Relaxed structures: Pa-3 PtP2(100) on P-4m2 InGaAs2(100) [zincblende (110)]

3 cells of PtP2(100) on 4 of InGaAs2(100), with [011] along [010]; the film is strained by +2.2% and −2.1% in the plane and +0.1% along its normal. The learned potential PET-MAD placed the film on the substrate, for up to three pairs of terminations. DFT then relaxed up to 6 Å on each side of the interface, with the rest of the substrate held and the rest of the film rigid, and the same atoms of each slab alone.

The interface (48 As, 24 Ga, 24 In, 96 P and 48 Pt atoms), relaxed in r2SCAN+rVV10:
240
Lattice="-8.2574 0 0 -4.1287 -11.8581 0 0 0 60.48" pbc="T T F"
As -8.261 -10.386 7.152
As -4.132 -10.386 7.152
As -8.261 -4.457 7.152
As -4.132 -4.457 7.152
Ga -10.325 -9.287 7.92
Ga -6.197 -9.287 7.92
Ga -6.197 -3.358 7.92
Ga -2.068 -3.358 7.92
In -8.256 -11.829 9.386
In -4.128 -11.829 9.386
In -8.256 -5.9 9.386
In -4.128 -5.9 9.386
As -10.323 -7.513 9.581
As -6.194 -7.513 9.581
As -6.194 -1.583 9.581
As -2.065 -1.583 9.581
As -8.255 -10.293 11.557
As -4.127 -10.293 11.557
Ga -10.32 -8.914 11.623
Ga -6.191 -8.914 11.623
As -8.255 -4.364 11.557
As -4.127 -4.364 11.557
Ga -6.191 -2.985 11.623
Ga -2.063 -2.985 11.623
As -10.322 -7.531 13.658
As -6.193 -7.531 13.658
In -8.257 -5.929 13.658
In -4.129 -5.929 13.658
As -6.193 -1.602 13.658
As -2.064 -1.602 13.658
In -4.129 0 13.658
In 0 0 13.658
As -8.257 -10.256 15.723
As -4.129 -10.256 15.723
Ga -10.322 -8.893 15.723
Ga -6.193 -8.893 15.723
As -8.257 -4.327 15.723
As -4.129 -4.327 15.723
Ga -6.193 -2.965 15.723
Ga -2.064 -2.965 15.723
As -10.322 -7.531 17.787
As -6.193 -7.531 17.787
In -8.257 -5.929 17.787
In -4.129 -5.929 17.787
As -6.193 -1.602 17.787
As -2.064 -1.602 17.787
In -4.129 0 17.787
In 0 0 17.787
As -8.257 -10.256 19.851
As -4.129 -10.256 19.851
Ga -10.322 -8.893 19.851
Ga -6.193 -8.893 19.851
As -8.257 -4.327 19.851
As -4.129 -4.327 19.851
Ga -6.193 -2.965 19.851
Ga -2.064 -2.965 19.851
As -10.322 -7.531 21.916
As -6.193 -7.531 21.916
In -8.257 -5.929 21.916
In -4.129 -5.929 21.916
As -6.193 -1.602 21.916
As -2.064 -1.602 21.916
In -4.129 0 21.916
In 0 0 21.916
As -8.257 -10.256 23.98
As -4.129 -10.256 23.98
Ga -10.322 -8.893 23.98
Ga -6.193 -8.893 23.98
As -8.257 -4.327 23.98
As -4.129 -4.327 23.98
Ga -6.193 -2.965 23.98
Ga -2.064 -2.965 23.98
As -6.202 -1.455 25.938
In -8.282 -6.075 25.953
In -4.117 -6.086 25.968
As -2.049 -1.484 25.985
In -8.251 -11.739 26.135
In -4.13 -11.736 26.12
As -10.32 -7.677 26.137
As -6.206 -7.635 26.085
As -4.136 -4.226 27.739
Ga -1.99 -3.058 27.836
Ga -6.241 -3.029 27.771
As -8.228 -4.402 27.895
Ga -6.187 -8.912 28.243
As -4.131 -10.252 28.319
As -8.244 -10.308 28.378
Ga -10.311 -8.879 28.401
As -6.375 -1.785 29.844
As -10.428 -6.845 29.935
As -6.048 -7.088 29.967
As -2.031 -2.017 30.02
In -4.281 -5.088 30.126
In -8.148 -5.531 30.248
In -4.171 -0.398 30.202
In -0.195 -0.115 30.276
P -1.783 -3.316 32.048
P -6.827 -10.38 32.147
P -6.817 -2.436 32.086
P -9.997 -11.219 32.166
P -5.875 -7.507 32.226
P -2.652 -6.562 32.221
Pt -3.777 -4.486 32.673
Pt -7.953 -4.408 32.658
Pt -7.9 -0.46 32.835
Pt -7.906 -8.434 32.889
Pt -3.807 -8.431 32.906
Pt -3.821 -0.439 32.89
P -5.869 -5.537 33.236
P -9.043 -6.417 33.346
P -4.945 -2.477 33.264
P -1.743 -1.536 33.338
P -4.997 -10.396 33.38
P -9.979 -9.489 33.414
P -2.883 -4.428 34.947
P -7.914 -3.539 34.946
P -6.998 -8.399 35.044
P -6.997 -0.484 35.022
P -7.915 -11.449 35.062
P -3.769 -7.487 35.061
Pt -9.961 -6.398 35.607
Pt -5.841 -6.408 35.588
Pt -5.848 -2.474 35.595
Pt -1.713 -2.465 35.599
Pt -9.967 -10.359 35.666
Pt -5.839 -10.37 35.653
P -7.902 -5.298 36.218
P -4.663 -4.439 36.221
P -3.776 -9.287 36.261
P -8.803 -8.38 36.261
P -3.782 -1.39 36.251
P -0.538 -0.498 36.257
P -9.965 -11.246 37.849
P -6.724 -10.367 37.842
P -5.837 -7.293 37.849
P -2.596 -6.415 37.842
P -1.708 -3.341 37.849
P -6.724 -2.462 37.842
Pt -7.901 -8.387 38.477
Pt -3.771 -8.388 38.477
Pt -7.9 -4.435 38.477
Pt -3.772 -4.435 38.477
Pt -7.901 -0.482 38.477
Pt -3.772 -0.482 38.477
P -4.949 -10.363 39.109
P -9.965 -9.479 39.104
P -9.078 -6.41 39.109
P -5.837 -5.527 39.104
P -4.949 -2.457 39.109
P -1.708 -1.574 39.104
P -7.901 -11.454 40.708
P -7.012 -8.386 40.703
P -3.773 -7.502 40.708
P -2.883 -4.433 40.703
P -7.901 -3.549 40.708
P -7.012 -0.481 40.703
Pt -9.966 -10.363 41.337
Pt -5.836 -10.363 41.337
Pt -9.965 -6.411 41.337
Pt -5.838 -6.41 41.337
Pt -5.836 -2.458 41.337
Pt -1.709 -2.457 41.337
P -3.774 -9.269 41.964
P -8.787 -8.39 41.97
P -7.903 -5.317 41.964
P -4.658 -4.437 41.97
P -3.774 -1.364 41.964
P -0.53 -0.484 41.97
P -9.965 -11.246 43.57
P -6.724 -10.367 43.563
P -5.837 -7.293 43.57
P -2.596 -6.415 43.563
P -1.708 -3.341 43.57
P -6.724 -2.462 43.563
Pt -7.901 -8.387 44.198
Pt -3.771 -8.388 44.198
Pt -7.9 -4.435 44.198
Pt -3.772 -4.435 44.198
Pt -7.901 -0.482 44.198
Pt -3.772 -0.482 44.198
P -4.949 -10.363 44.83
P -9.965 -9.479 44.825
P -9.078 -6.41 44.83
P -5.837 -5.527 44.825
P -4.949 -2.457 44.83
P -1.708 -1.574 44.825
P -7.901 -11.454 46.429
P -7.012 -8.386 46.424
P -3.773 -7.502 46.429
P -2.883 -4.433 46.424
P -7.901 -3.549 46.429
P -7.012 -0.481 46.424
Pt -9.966 -10.363 47.058
Pt -5.836 -10.363 47.058
Pt -9.965 -6.411 47.058
Pt -5.838 -6.41 47.058
Pt -5.836 -2.458 47.058
Pt -1.709 -2.457 47.058
P -3.774 -9.269 47.685
P -8.787 -8.39 47.692
P -7.903 -5.317 47.685
P -4.658 -4.437 47.692
P -3.774 -1.364 47.685
P -0.53 -0.484 47.692
P -9.964 -11.258 49.293
P -6.739 -10.359 49.287
P -5.835 -7.305 49.293
P -2.61 -6.406 49.287
P -1.706 -3.353 49.293
P -6.739 -2.453 49.287
Pt -7.897 -8.383 49.902
Pt -3.771 -8.376 49.898
Pt -7.899 -4.423 49.898
Pt -3.768 -4.431 49.902
Pt -7.897 -0.478 49.902
Pt -3.771 -0.47 49.898
P -4.934 -10.353 50.515
P -9.965 -9.464 50.508
P -9.062 -6.4 50.515
P -5.836 -5.511 50.508
P -4.934 -2.447 50.515
P -1.707 -1.559 50.508
P -7.907 -11.452 52.235
P -7.022 -8.399 52.231
P -3.778 -7.5 52.235
P -2.893 -4.447 52.231
P -7.907 -3.547 52.235
P -7.022 -0.494 52.231
Pt -5.798 -10.389 52.661
Pt -9.999 -10.336 52.654
Pt -9.927 -6.436 52.661
Pt -5.87 -6.383 52.654
Pt -5.798 -2.484 52.661
Pt -1.741 -2.43 52.654
P -3.787 -9.383 53.336
P -7.916 -5.43 53.336
P -3.787 -1.478 53.336
P -8.906 -8.417 53.35
P -4.778 -4.464 53.35
P -0.649 -0.512 53.35

The strained slab of Pa-3 PtP2(100) alone (96 P and 48 Pt atoms), relaxed in r2SCAN+rVV10:
144
Lattice="-8.2574 0 0 -4.1287 -11.8581 0 0 0 34.56" pbc="T T F"
P -10.065 -11.461 6.701
P -6.903 -10.514 6.675
P -5.936 -7.508 6.701
P -2.774 -6.562 6.675
P -1.807 -3.555 6.701
P -6.903 -2.609 6.675
Pt -7.93 -8.508 7.409
Pt -3.869 -8.459 7.416
Pt -3.802 -4.555 7.409
Pt -7.998 -4.506 7.416
Pt -7.93 -0.602 7.409
Pt -3.869 -0.553 7.416
P -5.036 -10.472 7.841
P -10.035 -9.592 7.828
P -9.165 -6.519 7.841
P -5.906 -5.639 7.828
P -5.036 -2.567 7.841
P -1.778 -1.687 7.829
P -7.914 -11.494 9.509
P -7.014 -8.414 9.503
P -3.785 -7.541 9.509
P -2.885 -4.462 9.503
P -7.914 -3.589 9.509
P -7.014 -0.509 9.503
Pt -9.985 -10.397 10.127
Pt -5.849 -10.411 10.124
Pt -9.977 -6.458 10.124
Pt -5.856 -6.444 10.127
Pt -5.849 -2.506 10.124
Pt -1.727 -2.492 10.127
P -3.785 -9.322 10.752
P -8.813 -8.427 10.754
P -7.914 -5.369 10.752
P -4.684 -4.474 10.754
P -3.785 -1.417 10.752
P -0.556 -0.522 10.754
P -9.974 -11.28 12.363
P -6.733 -10.401 12.356
P -5.846 -7.327 12.363
P -2.605 -6.448 12.356
P -1.717 -3.374 12.363
P -6.733 -2.495 12.356
Pt -7.91 -8.421 12.99
Pt -3.781 -8.421 12.99
Pt -7.909 -4.468 12.99
Pt -3.781 -4.468 12.99
Pt -7.91 -0.515 12.99
Pt -3.781 -0.516 12.99
P -4.958 -10.396 13.623
P -9.974 -9.513 13.618
P -9.087 -6.443 13.623
P -5.846 -5.56 13.618
P -4.958 -2.49 13.623
P -1.717 -1.607 13.618
P -7.91 -11.488 15.222
P -7.021 -8.419 15.217
P -3.782 -7.535 15.222
P -2.892 -4.467 15.217
P -7.91 -3.582 15.222
P -7.021 -0.514 15.217
Pt -9.975 -10.396 15.85
Pt -5.845 -10.397 15.851
Pt -9.974 -6.444 15.851
Pt -5.847 -6.443 15.85
Pt -5.845 -2.491 15.851
Pt -1.718 -2.49 15.85
P -3.783 -9.303 16.478
P -8.796 -8.423 16.484
P -7.912 -5.35 16.478
P -4.667 -4.47 16.484
P -3.783 -1.397 16.478
P -0.539 -0.518 16.484
P -9.974 -11.28 18.084
P -6.733 -10.401 18.077
P -5.846 -7.327 18.084
P -2.605 -6.448 18.077
P -1.717 -3.374 18.084
P -6.733 -2.495 18.077
Pt -7.91 -8.421 18.712
Pt -3.781 -8.421 18.712
Pt -7.909 -4.468 18.712
Pt -3.781 -4.468 18.712
Pt -7.91 -0.515 18.712
Pt -3.781 -0.516 18.712
P -4.958 -10.396 19.344
P -9.974 -9.513 19.339
P -9.087 -6.443 19.344
P -5.846 -5.56 19.339
P -4.958 -2.49 19.344
P -1.717 -1.607 19.339
P -7.91 -11.488 20.943
P -7.021 -8.419 20.938
P -3.782 -7.535 20.943
P -2.892 -4.467 20.938
P -7.91 -3.582 20.943
P -7.021 -0.514 20.938
Pt -9.975 -10.396 21.572
Pt -5.845 -10.397 21.572
Pt -9.974 -6.444 21.572
Pt -5.847 -6.443 21.572
Pt -5.845 -2.491 21.572
Pt -1.718 -2.49 21.572
P -3.783 -9.303 22.199
P -8.796 -8.423 22.205
P -7.912 -5.35 22.199
P -4.667 -4.47 22.205
P -3.783 -1.397 22.199
P -0.539 -0.518 22.205
P -9.973 -11.291 23.806
P -6.748 -10.392 23.8
P -5.844 -7.339 23.806
P -2.62 -6.439 23.8
P -1.715 -3.386 23.806
P -6.748 -2.487 23.8
Pt -7.906 -8.417 24.415
Pt -3.78 -8.409 24.412
Pt -7.909 -4.456 24.412
Pt -3.777 -4.464 24.415
Pt -7.906 -0.511 24.415
Pt -3.78 -0.503 24.412
P -4.943 -10.386 25.029
P -9.974 -9.498 25.021
P -9.071 -6.434 25.029
P -5.845 -5.545 25.021
P -4.943 -2.481 25.029
P -1.716 -1.592 25.021
P -7.916 -11.486 26.748
P -7.031 -8.433 26.744
P -3.787 -7.533 26.748
P -2.902 -4.48 26.744
P -7.916 -3.58 26.748
P -7.031 -0.527 26.744
Pt -10.008 -10.369 27.167
Pt -5.808 -10.422 27.174
Pt -9.936 -6.47 27.174
Pt -5.879 -6.417 27.167
Pt -5.808 -2.517 27.174
Pt -1.75 -2.464 27.167
P -3.796 -9.416 27.85
P -7.925 -5.464 27.85
P -3.796 -1.511 27.85
P -8.916 -8.45 27.864
P -4.787 -4.498 27.864
P -0.658 -0.545 27.864

The interface (48 As, 24 Ga, 24 In, 96 P and 48 Pt atoms), relaxed in r2SCAN+rVV10:
240
Lattice="-8.2574 0 0 -4.1287 -11.8581 0 0 0 60.48" pbc="T T F"
As -10.328 -7.756 7.251
As -6.199 -7.756 7.251
As -6.199 -1.827 7.251
As -2.07 -1.827 7.251
In -8.263 -6.349 7.889
In -4.135 -6.349 7.889
In -8.263 -0.42 7.889
In -4.135 -0.42 7.889
As -8.257 -10.253 9.497
As -4.128 -10.253 9.497
Ga -10.32 -8.88 9.45
Ga -6.192 -8.88 9.45
As -8.257 -4.324 9.497
As -4.128 -4.324 9.497
Ga -6.192 -2.951 9.45
Ga -2.063 -2.951 9.45
As -10.321 -7.551 11.566
As -6.192 -7.551 11.566
In -8.256 -5.935 11.589
In -4.128 -5.935 11.589
As -6.192 -1.622 11.566
As -2.064 -1.622 11.566
In -8.256 -0.006 11.589
In -4.128 -0.006 11.589
As -8.257 -10.256 13.638
As -4.129 -10.256 13.638
Ga -10.322 -8.893 13.638
Ga -6.193 -8.893 13.638
As -8.257 -4.327 13.638
As -4.129 -4.327 13.638
Ga -6.193 -2.965 13.638
Ga -2.064 -2.965 13.638
As -10.322 -7.531 15.703
As -6.193 -7.531 15.703
In -8.257 -5.929 15.703
In -4.129 -5.929 15.703
As -6.193 -1.602 15.703
As -2.064 -1.602 15.703
In -4.129 0 15.703
In 0 0 15.703
As -8.257 -10.256 17.767
As -4.129 -10.256 17.767
Ga -10.322 -8.893 17.767
Ga -6.193 -8.893 17.767
As -8.257 -4.327 17.767
As -4.129 -4.327 17.767
Ga -6.193 -2.965 17.767
Ga -2.064 -2.965 17.767
As -10.322 -7.531 19.831
As -6.193 -7.531 19.831
In -8.257 -5.929 19.831
In -4.129 -5.929 19.831
As -6.193 -1.602 19.831
As -2.064 -1.602 19.831
In -4.129 0 19.831
In 0 0 19.831
As -8.257 -10.256 21.896
As -4.129 -10.256 21.896
Ga -10.322 -8.893 21.896
Ga -6.193 -8.893 21.896
As -8.257 -4.327 21.896
As -4.129 -4.327 21.896
Ga -6.193 -2.965 21.896
Ga -2.064 -2.965 21.896
As -10.322 -7.531 23.96
As -6.193 -7.531 23.96
In -8.257 -5.929 23.96
In -4.129 -5.929 23.96
As -6.193 -1.602 23.96
As -2.064 -1.602 23.96
In -4.129 0 23.96
In 0 0 23.96
Ga -10.34 -9.08 25.892
Ga -6.188 -9.057 25.924
As -8.257 -4.196 25.991
As -4.135 -4.19 25.964
Ga -2.075 -2.863 26.05
As -4.137 -10.43 26.133
Ga -6.187 -2.828 26.101
As -8.261 -10.415 26.171
As -10.416 -7.487 27.689
As -6.109 -7.408 27.69
In -8.288 -6.091 27.738
In -4.101 -5.828 27.939
As -2.103 -1.63 28.215
As -6.16 -1.623 28.33
In -0.023 -0.043 28.405
In -8.227 -11.738 28.597
Ga -10.485 -8.555 29.817
Ga -6.123 -8.284 29.911
Ga -6.335 -3.525 29.934
Ga -1.98 -3.365 29.944
As -8.229 -9.508 30.149
As -8.383 -5.002 30.067
As -4.296 -9.899 30.162
As -4.089 -4.643 30.257
P -5.964 -6.904 31.933
P -6.919 -11.77 32.008
P -10.095 -10.947 31.982
P -2.729 -7.753 31.988
P -6.841 -3.666 32.231
P -1.799 -2.744 32.187
Pt -3.898 -5.787 32.588
Pt -7.96 -5.721 32.589
Pt -8.048 -9.827 32.658
Pt -3.84 -9.774 32.665
Pt -3.846 -1.804 32.844
Pt -8.011 -1.812 32.876
P -5.086 -11.689 33.238
P -5.958 -8.671 33.207
P -9.16 -7.759 33.169
P -1.802 -4.677 33.205
P -4.99 -3.808 33.331
P -5.935 -0.725 33.339
P -3.872 -6.672 34.823
P -7.113 -5.795 34.836
P -8.008 -10.602 34.885
P -11.234 -9.736 34.859
P -7.982 -2.724 34.984
P -2.962 -1.824 34.961
Pt -10.059 -11.7 35.547
Pt -5.939 -11.688 35.521
Pt -5.94 -7.754 35.474
Pt -10.067 -7.748 35.471
Pt -5.918 -3.826 35.534
Pt -1.803 -3.818 35.507
P -4.759 -9.712 36.134
P -8.005 -8.833 36.127
P -8.889 -5.791 36.12
P -3.863 -4.922 36.123
P -4.776 -1.827 36.164
P -7.999 -0.904 36.156
P -6.821 -11.701 37.734
P -10.062 -10.822 37.741
P -10.949 -7.748 37.734
P -5.933 -6.869 37.741
P -6.821 -3.795 37.734
P -1.804 -2.917 37.741
Pt -7.997 -9.728 38.369
Pt -3.868 -9.728 38.369
Pt -7.997 -5.775 38.369
Pt -3.868 -5.775 38.369
Pt -7.997 -1.822 38.369
Pt -3.868 -1.823 38.369
P -5.046 -11.706 39.001
P -5.933 -8.636 38.996
P -9.174 -7.753 39.001
P -1.804 -4.683 38.996
P -5.046 -3.8 39.001
P -5.933 -0.731 38.996
P -7.998 -10.614 40.6
P -11.237 -9.729 40.595
P -3.869 -6.661 40.6
P -7.108 -5.777 40.595
P -7.998 -2.708 40.6
P -2.979 -1.824 40.595
Pt -10.062 -11.706 41.229
Pt -5.933 -11.705 41.229
Pt -10.061 -7.752 41.229
Pt -5.934 -7.753 41.229
Pt -5.933 -3.799 41.229
Pt -1.805 -3.8 41.229
P -4.755 -9.726 41.862
P -7.999 -8.846 41.856
P -8.883 -5.773 41.862
P -3.87 -4.893 41.856
P -4.755 -1.821 41.862
P -7.999 -0.941 41.856
P -6.821 -11.701 43.455
P -10.062 -10.822 43.462
P -10.949 -7.748 43.455
P -5.933 -6.869 43.462
P -6.821 -3.795 43.455
P -1.804 -2.917 43.462
Pt -7.997 -9.728 44.09
Pt -3.868 -9.728 44.09
Pt -7.997 -5.775 44.09
Pt -3.868 -5.775 44.09
Pt -7.997 -1.822 44.09
Pt -3.868 -1.823 44.09
P -5.046 -11.706 44.722
P -5.933 -8.636 44.717
P -9.174 -7.753 44.722
P -1.804 -4.683 44.717
P -5.046 -3.8 44.722
P -5.933 -0.731 44.717
P -7.998 -10.614 46.321
P -11.237 -9.729 46.316
P -3.869 -6.661 46.321
P -7.108 -5.777 46.316
P -7.998 -2.708 46.321
P -2.979 -1.824 46.316
Pt -10.062 -11.706 46.95
Pt -5.934 -7.753 46.95
Pt -1.805 -3.8 46.95
Pt -5.933 -11.705 46.95
Pt -10.061 -7.752 46.95
Pt -5.933 -3.799 46.95
P -4.755 -9.726 47.584
P -7.999 -8.846 47.577
P -8.883 -5.773 47.584
P -3.87 -4.893 47.577
P -4.755 -1.821 47.584
P -7.999 -0.941 47.577
P -6.835 -11.709 49.178
P -10.06 -10.81 49.184
P -2.707 -7.757 49.178
P -5.931 -6.857 49.184
P -6.835 -3.804 49.178
P -1.802 -2.905 49.184
Pt -7.996 -9.74 49.79
Pt -3.864 -9.732 49.794
Pt -7.993 -5.779 49.794
Pt -3.867 -5.787 49.79
Pt -7.996 -1.835 49.79
Pt -3.864 -1.827 49.794
P -5.03 -11.715 50.407
P -5.932 -8.651 50.4
P -9.159 -7.763 50.407
P -1.804 -4.699 50.4
P -5.03 -3.81 50.407
P -5.932 -0.746 50.4
P -8.003 -10.616 52.126
P -11.247 -9.716 52.123
P -3.874 -6.663 52.126
P -7.118 -5.763 52.123
P -8.003 -2.71 52.126
P -2.99 -1.811 52.123
Pt -10.095 -11.732 52.546
Pt -5.966 -7.779 52.546
Pt -1.838 -3.827 52.546
Pt -5.895 -11.679 52.553
Pt -10.024 -7.726 52.553
Pt -5.895 -3.774 52.553
P -4.874 -9.698 53.242
P -8.012 -8.732 53.228
P -9.003 -5.746 53.242
P -3.883 -4.78 53.228
P -4.874 -1.793 53.242
P -8.012 -0.827 53.228
